Relaxed crystal structures

Fe2GeO4 (Pnma), relaxed in r2SCAN+U:
{"group": "Pnma", "cell": {"a": 10.589, "b": 6.15, "c": 5.001}, "sites": [["Fe", "4a", 0, 0, 0], ["Fe", "4c", 0.2779, 0.25, 0.9901], ["Ge", "4c", 0.0978, 0.25, 0.4389], ["O", "4c", 0.0901, 0.25, 0.7885], ["O", "4c", 0.4467, 0.25, 0.2175], ["O", "8d", 0.168, 0.0249, 0.2792]]}
